Relaxed surfaces of Ta2Se3 (P21/m)

Miller indices refer to the conventional cell with roughly a = 6.6 Å, b = 3.4 Å, c = 9.3 Å, beta = 104.5°. A slab's termination, or an adsorbate's site, needn't be the most stable one. Unless it was free, the lattice is the bulk crystal's, which may come from another functional.

A (10-1) slab (12 Se and 8 Ta atoms), relaxed in r2SCAN:
20
Lattice="3.4271 0 0 0 9.9507 0 0 0 24.5504" pbc="T T F"
Se 0.857 0.649 7.439
Se 2.57 7.382 7.503
Se 2.57 3.682 7.886
Ta 0.857 5.542 8.394
Ta 0.857 8.713 9.142
Ta 2.57 1.274 9.27
Ta 2.57 4.488 10.394
Se 0.857 6.384 10.779
Se 2.57 9.315 10.926
Se 0.857 2.51 11.054
Se 2.57 4.6 13.496
Se 0.857 7.745 13.624
Se 2.57 0.726 13.772
Ta 0.857 2.622 14.156
Ta 0.857 5.836 15.28
Ta 2.57 8.348 15.409
Ta 2.57 1.568 16.156
Se 0.857 3.427 16.664
Se 0.857 9.679 17.048
Se 2.57 6.461 17.111
